Relaxed surfaces of Li2ZnSe2 (P42/nmc)

Miller indices refer to the conventional cell with roughly a = 4.1 Å, c = 11.7 Å. A slab's termination, or an adsorbate's site, needn't be the most stable one. Unless it was free, the lattice is the bulk crystal's, which may come from another functional.

A (201) slab (24 Li, 24 Se and 12 Zn atoms), relaxed in r2SCAN+rVV10:
60
Lattice="4.0994 0 0 0 23.6636 0 0 0 26.118" pbc="T T F"
Se 0 16.658 6.907
Li 0 5.953 7.357
Se 2.05 7.348 7.78
Zn 2.05 17.27 7.915
Li 0 8.688 8.047
Li 2.05 20.546 8.072
Se 0 21.955 8.352
Li 2.05 23.454 8.394
Se 2.05 12.844 8.518
Li 0 14.755 8.497
Se 0 4.11 8.932
Zn 0 11.803 9.281
Zn 2.05 5.338 9.458
Se 2.05 18.712 9.891
Li 2.05 8.384 10.083
Li 0 20.042 10.075
Se 0 9.752 10.447
Zn 0 22.979 10.646
Se 2.05 0.749 10.673
Li 0 2.505 10.76
Li 2.05 13.8 10.867
Se 0 15.416 11.045
Zn 2.05 16.805 11.469
Se 2.05 6.406 11.765
Li 0 7.695 12.104
Li 2.05 19.948 12.154
Se 0 21.277 12.419
Zn 0 10.84 12.729
Se 2.05 12.264 12.872
Li 2.05 1.494 13.019
Li 0 13.946 13.099
Se 0 3.175 13.246
Zn 2.05 4.599 13.389
Se 2.05 17.827 13.699
Li 2.05 7.745 14.014
Li 0 19.155 13.964
Se 0 9.034 14.353
Zn 0 22.299 14.649
Se 2.05 0.024 15.073
Li 0 1.64 15.251
Li 2.05 12.934 15.358
Se 0 14.69 15.445
Zn 2.05 16.124 15.472
Se 2.05 5.687 15.671
Li 0 7.056 16.035
Li 2.05 19.062 16.043
Se 0 20.392 16.227
Zn 0 10.102 16.66
Zn 2.05 3.636 16.837
Se 2.05 11.33 17.186
Li 2.05 0.684 17.621
Se 0 2.596 17.6
Li 0 15.649 17.724
Se 2.05 17.148 17.766
Li 0 18.557 18.046
Li 2.05 6.751 18.071
Zn 0 21.834 18.203
Se 0 8.092 18.338
Li 2.05 9.487 18.761
Se 2.05 22.446 19.211

A (201) slab (24 Li, 24 Se and 12 Zn atoms), relaxed in r2SCAN+rVV10:
60
Lattice="4.0994 0 0 0 23.6636 0 0 0 26.6925" pbc="T T F"
Se 2.05 7.272 7.001
Li 0 8.372 7.075
Se 2.05 13.053 7.813
Li 2.05 2.612 7.932
Li 0 14.884 8.109
Se 0 4.001 8.197
Zn 2.05 5.492 8.523
Zn 0 11.909 8.534
Li 2.05 8.483 9.139
Se 2.05 18.574 9.074
Li 0 19.698 9.213
Se 0 9.817 9.606
Se 2.05 0.756 9.855
Li 0 2.748 10.236
Li 2.05 13.939 10.21
Se 0 15.468 10.507
Zn 0 23.272 10.541
Zn 2.05 16.943 10.791
Se 2.05 6.386 10.971
Li 0 7.721 11.249
Li 2.05 19.83 11.255
Se 0 21.213 11.662
Zn 0 10.797 11.895
Se 2.05 12.222 12.024
Li 2.05 1.708 12.237
Li 0 13.842 12.354
Se 0 3.247 12.64
Zn 2.05 4.741 12.729
Se 2.05 17.891 13.119
Li 2.05 7.731 13.239
Li 0 19.185 13.453
Se 0 9.025 13.574
Zn 0 22.176 13.963
Se 2.05 0.006 14.053
Li 2.05 13.074 14.339
Li 0 1.545 14.456
Se 0 14.694 14.669
Zn 2.05 16.119 14.798
Se 2.05 5.703 15.03
Li 0 7.087 15.437
Li 2.05 19.196 15.444
Se 0 20.531 15.721
Zn 0 9.973 15.901
Zn 2.05 3.644 16.151
Se 2.05 11.448 16.185
Li 2.05 0.505 16.456
Li 0 12.978 16.483
Se 0 2.497 16.838
Se 2.05 17.1 17.087
Li 2.05 7.219 17.479
Se 0 8.342 17.618
Li 0 18.433 17.553
Zn 2.05 15.008 18.158
Zn 0 21.425 18.17
Se 2.05 22.916 18.495
Li 2.05 12.033 18.584
Li 0 0.641 18.761
Se 0 13.863 18.88
Li 2.05 18.544 19.618
Se 0 19.644 19.692

A (101) slab (12 Li, 12 Se and 6 Zn atoms), relaxed in r2SCAN+rVV10 with the first 10 atoms held:
30
Lattice="4.0994 0 0 0 12.353 0 0 0 25.111" pbc="T T F"
Se 0 2.124 10.897
Zn 2.05 3.456 11.366
Zn 0 9.632 11.366
Se 2.05 10.964 11.834
Li 0 0.175 12.384
Li 2.05 6.352 12.384
Se 0 7.62 12.831
Se 2.05 4.107 13.768
Li 0 5.376 14.214
Li 2.05 11.552 14.214
Se 0 3.866 6.768
Se 2.05 0.019 7.799
Zn 2.05 4.364 7.816
Li 0 1.852 8.216
Zn 0 11.157 8.234
Li 2.05 7.694 8.494
Se 0 8.914 9.002
Se 2.05 5.516 9.976
Li 2.05 0.593 10.252
Li 0 6.736 10.397
Se 0 0.682 14.788
Zn 0 8.336 15.161
Zn 2.05 2.095 15.292
Se 2.05 9.654 15.936
Li 2.05 4.81 16.24
Li 0 11.237 16.465
Se 0 6.322 16.664
Li 2.05 7.559 17.261
Se 2.05 2.714 17.581
Li 0 3.797 17.978

A (102) slab (16 Li, 16 Se and 8 Zn atoms), relaxed in r2SCAN+rVV10:
40
Lattice="4.0994 0 0 0 14.2482 0 0 0 25.9751" pbc="T T F"
Li 2.05 1.462 6.814
Li 2.05 8.381 7.369
Se 0 2.64 7.637
Se 2.05 13.203 7.669
Zn 0 11.861 7.839
Se 2.05 6.037 8.078
Se 0 9.539 8.077
Zn 2.05 3.731 8.688
Li 0 0.54 8.822
Li 0 6.924 8.883
Li 2.05 13.038 10.253
Li 2.05 6.16 10.6
Zn 0 9.5 10.567
Se 0 0.063 11.197
Se 2.05 3.558 11.219
Se 2.05 10.766 11.261
Se 0 7.229 11.495
Zn 2.05 1.259 12.038
Li 0 4.646 12.058
Li 0 12.089 12.252
Li 2.05 10.557 13.723
Li 2.05 3.752 13.917
Zn 0 7.139 13.937
Se 2.05 1.169 14.48
Se 0 11.88 14.714
Se 0 4.84 14.756
Se 2.05 8.335 14.778
Li 0 2.238 15.375
Zn 2.05 13.147 15.408
Li 0 9.609 15.722
Li 2.05 1.474 17.092
Li 2.05 7.858 17.154
Zn 0 4.667 17.287
Se 0 2.361 17.897
Se 2.05 13.107 17.898
Zn 2.05 10.786 18.136
Se 2.05 5.758 18.338
Se 0 9.443 18.306
Li 0 0.017 18.606
Li 0 6.936 19.161

A (103) slab (16 Li, 16 Se and 8 Zn atoms), relaxed in r2SCAN+rVV10:
40
Lattice="4.0994 0 0 0 16.9422 0 0 0 24.5684" pbc="T T F"
Se 0 1.748 6.523
Zn 2.05 2.918 6.861
Li 2.05 7.605 7.477
Se 2.05 5.184 7.681
Li 2.05 14.878 8.344
Se 0 8.579 8.511
Li 0 5.806 8.629
Zn 0 10.889 8.768
Li 0 1.342 8.933
Se 2.05 12.241 8.931
Se 0 15.726 9.608
Li 2.05 4.605 10.129
Li 0 13.449 10.38
Se 2.05 1.995 10.487
Zn 0 7.958 10.895
Zn 2.05 16.527 10.897
Se 0 5.563 11.306
Li 2.05 11.473 11.414
Li 0 2.943 11.547
Se 2.05 9.037 11.931
Se 0 12.488 12.638
Li 2.05 1.64 13.022
Li 0 10.052 13.154
Se 2.05 15.962 13.262
Zn 0 4.998 13.671
Zn 2.05 13.567 13.673
Se 0 2.588 14.081
Li 2.05 8.076 14.188
Li 0 16.92 14.439
Se 2.05 5.799 14.96
Li 2.05 3.241 15.635
Se 0 9.284 15.637
Zn 2.05 10.637 15.8
Li 2.05 15.72 15.94
Se 2.05 12.946 16.058
Li 0 6.647 16.224
Se 0 16.341 16.888
Li 0 13.92 17.091
Zn 0 1.665 17.707
Se 2.05 2.835 18.046

A (203) slab (24 Li, 24 Se and 12 Zn atoms), relaxed in r2SCAN+rVV10:
60
Lattice="4.0994 0 0 0 26.3517 0 0 0 25.8432" pbc="T T F"
Se 2.05 1.396 7.418
Li 2.05 22.926 7.676
Zn 0 0.071 7.773
Li 2.05 15.888 8.034
Li 0 2.955 8.184
Se 0 24.147 8.264
Se 0 17.195 8.619
Se 2.05 20.688 8.685
Se 2.05 13.595 9.312
Li 0 21.682 9.387
Zn 2.05 18.451 9.48
Li 2.05 8.764 9.61
Zn 0 12.293 9.622
Li 2.05 1.577 9.983
Se 0 10.008 10.128
Li 0 15.415 10.263
Se 2.05 6.489 10.529
Se 0 3.017 10.648
Zn 0 24.464 10.738
Li 2.05 21.154 11.177
Li 0 7.461 11.288
Se 2.05 25.803 11.285
Zn 2.05 4.279 11.457
Li 2.05 13.756 11.873
Se 0 22.326 11.934
Se 2.05 18.563 12.002
Li 0 0.952 12.08
Zn 0 10.227 12.592
Se 0 15.105 12.695
Li 0 19.77 12.755
Li 2.05 6.952 13.088
Se 2.05 11.617 13.148
Zn 2.05 16.494 13.251
Se 0 8.158 13.841
Li 2.05 25.77 13.763
Se 2.05 4.396 13.909
Li 0 12.965 13.97
Zn 0 22.443 14.387
Se 0 0.919 14.558
Li 2.05 19.26 14.555
Li 0 5.567 14.666
Zn 2.05 2.258 15.105
Se 2.05 23.705 15.196
Se 0 20.232 15.315
Li 2.05 11.306 15.581
Se 2.05 16.714 15.715
Li 0 25.145 15.86
Zn 2.05 14.429 16.221
Li 0 17.958 16.233
Zn 0 8.271 16.363
Li 2.05 5.04 16.456
Se 0 13.127 16.532
Se 0 6.034 17.158
Se 2.05 9.527 17.225
Se 2.05 2.575 17.58
Li 2.05 23.767 17.659
Li 0 10.833 17.809
Zn 2.05 0.299 18.071
Li 0 3.796 18.167
Se 0 25.325 18.425

A (102) slab (32 Li, 32 Se and 16 Zn atoms), relaxed in r2SCAN+rVV10:
80
Lattice="8.1989 0 0 0 14.2482 0 0 0 28.9667" pbc="T T F"
Li 6.117 1.407 8.377
Li 8.168 5.033 8.549
Li 2.044 8.412 8.871
Li 6.155 8.429 8.903
Se 4.145 2.704 9.147
Se 6.159 13.136 9.111
Se 8.145 2.687 9.189
Se 2.064 13.137 9.162
Zn 0.024 11.849 9.341
Zn 4.1 11.835 9.334
Se 1.994 6.019 9.567
Se 6.194 6.06 9.603
Se 0.006 9.523 9.613
Se 4.095 9.503 9.594
Li 0.252 0.522 10.169
Li 3.846 0.567 10.203
Zn 2.116 3.598 10.166
Zn 6.083 3.647 10.276
Li 4.088 6.935 10.35
Li 0.005 7.091 10.511
Li 2.062 12.978 11.722
Li 6.145 13.077 11.662
Li 2.032 6.127 12.131
Zn 4.102 9.504 12.08
Zn 8.196 9.535 12.114
Li 6.164 6.153 12.157
Se 0.004 0.097 12.598
Se 4.101 0.091 12.626
Se 2.042 3.569 12.703
Se 6.141 10.798 12.747
Se 6.158 3.587 12.778
Se 2.059 10.754 12.801
Se 4.09 7.225 12.989
Se 0.007 7.251 13.041
Zn 2.048 1.251 13.475
Zn 6.156 1.256 13.509
Li 4.09 4.636 13.565
Li 0.01 4.663 13.584
Li 8.195 12.143 13.719
Li 4.104 12.139 13.76
Li 2.054 10.504 15.247
Li 6.144 10.507 15.207
Li 2.04 3.736 15.383
Li 6.159 3.763 15.402
Zn 0.001 7.148 15.492
Zn 4.093 7.142 15.458
Se 2.043 1.147 15.926
Se 6.158 1.173 15.978
Se 4.09 4.811 16.189
Se 4.108 11.848 16.219
Se 8.19 11.892 16.166
Se 0.008 4.829 16.263
Se 6.147 8.307 16.34
Se 2.046 8.301 16.368
Li 4.085 2.245 16.81
Li 0.018 2.271 16.836
Zn 2.052 13.111 16.853
Zn 6.147 13.143 16.886
Li 8.186 9.668 17.245
Li 4.104 9.569 17.305
Li 2.044 1.307 18.456
Li 6.16 1.464 18.616
Zn 4.166 4.751 18.691
Zn 8.133 4.8 18.801
Li 6.402 7.831 18.764
Li 1.798 7.876 18.798
Se 4.054 2.339 19.364
Se 0.055 2.379 19.399
Se 2.044 13.123 19.354
Se 6.154 13.144 19.372
Zn 2.026 10.797 19.626
Zn 6.148 10.812 19.632
Se 2.103 5.711 19.777
Se 6.104 5.695 19.82
Se 8.184 9.509 19.805
Se 4.09 9.511 19.856
Li 0.006 14.235 20.096
Li 4.094 14.217 20.063
Li 2.081 3.365 20.418
Li 4.132 6.992 20.589
